Relaxed structures from a DFT study of W on In's site next to a vacancy of Zn in InGaZnO4 (P2/m)

They can include metastable forms and reference structures, such as a clean host or a free molecule. Learned potentials proposed many of the starting structures, and made any amorphous part.

A periodic cell (Ga24In23O96WZn23, net moment 1 μB), relaxed in HSEsol:
167
Lattice="-9.4319 3.2695 -8.5301 -1.9852 -9.8084 8.5301 -7.6937 6.5389 8.5301" pbc="T T T"
O -11.361 4.895 -5.386
O -8.536 3.279 -5.266
In -7.571 1.639 -4.269
In -10.42 3.263 -4.278
In -10.419 0.018 -4.16
O -6.621 -0.015 -3.282
O -12.304 3.254 -3.283
O -9.469 -1.652 -3.144
O -9.471 1.66 -3.14
Zn -12.331 0.011 -1.259
Zn -6.658 0.008 -1.309
Zn -12.335 3.261 -1.313
Zn -6.653 3.263 -1.298
Zn -12.348 6.537 -1.289
Ga -9.485 -1.62 -1.215
Ga -9.474 1.645 -1.191
Ga -3.779 1.627 -1.227
Ga -9.489 4.896 -1.219
Ga -15.191 8.175 -1.235
O -10.377 0.008 -1.064
O -10.379 -3.255 -1
O -4.689 -0.016 -1.048
O -10.389 3.271 -1.027
O -7.659 -1.623 -0.871
O -13.338 1.636 -0.866
O -7.645 1.633 -0.91
O -13.334 4.89 -0.895
O -9.477 -4.896 0.922
O -3.771 -1.649 0.904
O -9.481 1.628 0.916
O -3.767 1.616 0.905
O -15.183 8.18 0.917
O -12.443 -3.284 1.018
O -9.492 -1.589 0.979
O -1.029 -0.023 1.027
O -15.164 4.927 0.965
O -9.498 4.865 0.992
O -12.446 6.554 1.022
O -6.737 -3.26 1.055
O -12.398 -0.011 1.092
O -6.753 0.021 1.087
O -6.753 3.246 1.094
O -12.398 3.27 1.121
Ga -7.645 -4.894 1.228
Ga -1.937 -1.656 1.208
Ga -13.343 -1.644 1.205
Ga -13.348 1.635 1.204
Ga -13.336 4.908 1.202
Zn -10.483 -6.535 1.294
Zn -10.482 -3.256 1.302
Zn -4.772 -3.284 1.287
Ga -7.648 -1.624 1.252
Zn -4.786 -0.009 1.29
Ga -7.672 1.635 1.331
Zn -16.18 6.536 1.3
Zn -10.458 3.228 1.423
Zn -10.457 0.039 1.456
O -13.362 -1.663 3.136
O -1.923 -1.673 3.134
O -13.372 1.627 3.135
O -13.333 4.922 3.146
O -7.646 -4.898 3.16
O -7.647 -1.629 3.187
O -16.251 3.272 3.217
O -4.795 3.26 3.249
O -7.655 4.895 3.162
O -13.351 8.178 3.154
O -4.802 -3.303 3.255
O -10.526 -3.245 3.274
O -4.816 -0.002 3.259
O -7.767 1.641 3.263
O -10.542 6.515 3.271
O -16.276 6.558 3.264
O -10.448 0.181 3.453
O -10.416 3.05 3.462
In -3.85 -1.642 4.24
In -12.462 -0.031 4.194
In -15.289 1.641 4.219
In -12.455 3.276 4.194
In -6.684 3.261 4.21
In -15.285 4.901 4.201
In -9.55 4.908 4.243
In -6.702 -6.535 4.259
In -9.555 -4.898 4.268
In -12.413 -3.282 4.272
In -6.7 -3.267 4.272
In -15.28 -1.643 4.278
In -9.561 -1.635 4.307
In -6.696 0.012 4.284
In -3.838 1.627 4.259
In -12.415 6.543 4.283
In -3.866 -4.902 4.36
W -9.652 1.64 4.801
O -14.313 0.006 5.244
O -8.639 0.101 5.152
O -8.568 3.243 5.237
O -14.317 3.275 5.233
O -2.877 -6.558 5.279
O -8.587 -6.537 5.263
O -14.298 -3.275 5.266
O -8.59 -3.27 5.271
O -2.901 -3.242 5.301
O -11.579 1.604 5.313
O -5.751 -8.169 5.371
O -11.464 -4.905 5.378
O -5.774 -4.907 5.401
O -11.497 -1.624 5.362
O -5.748 -1.637 5.366
O -17.18 1.63 5.379
O -5.739 1.649 5.36
O -11.465 4.865 5.357
O -9.77 1.827 6.781
Zn -2.913 -6.546 7.244
Zn -8.635 -3.229 7.246
Zn -14.35 0.009 7.21
Zn -14.369 3.288 7.197
Zn -8.626 6.539 7.214
Ga -5.772 -4.898 7.335
Ga -11.466 -1.639 7.3
Ga -5.765 -1.616 7.312
Ga -17.18 1.64 7.306
Ga -11.52 1.628 7.329
Ga -5.749 1.607 7.294
Zn -8.576 3.268 7.308
Ga -11.474 4.884 7.29
O -6.676 -6.547 7.517
O -12.379 -3.285 7.52
O -6.664 -3.263 7.499
O -18.084 0.003 7.505
O -12.398 -0.004 7.508
O -6.556 0.003 7.55
O -12.418 3.266 7.501
O -6.639 3.263 7.508
O -3.93 -8.183 7.62
O -3.921 -4.896 7.624
O -15.346 -1.626 7.605
O -15.347 1.648 7.618
O -9.636 4.9 7.606
O -9.646 -4.918 7.654
O -9.701 -1.712 7.674
O -11.332 1.645 9.325
O -5.748 -4.912 9.436
O -5.746 -1.664 9.48
O -11.505 -1.619 9.505
O -8.752 3.194 9.456
O -8.719 -3.281 9.601
Ga -9.634 -1.609 9.634
O -14.429 0.016 9.564
O -8.765 0.049 9.628
Ga -3.918 -8.19 9.742
Ga -9.633 -4.904 9.749
Zn -6.805 0 9.669
Zn -6.763 -6.551 9.808
Zn -12.471 -3.27 9.818
Zn -6.771 -3.274 9.829
Ga -15.332 -1.625 9.751
Zn -12.464 0.02 9.821
Ga -9.596 1.612 9.963
O -9.636 -1.632 11.663
O -6.806 -3.292 11.801
O -12.501 0.042 11.794
O -9.651 1.676 11.797
In -11.532 -1.632 12.746
In -8.699 -3.263 12.763
In -8.682 -0.023 12.784
O -10.582 -3.277 13.781
O -7.767 -4.915 13.898
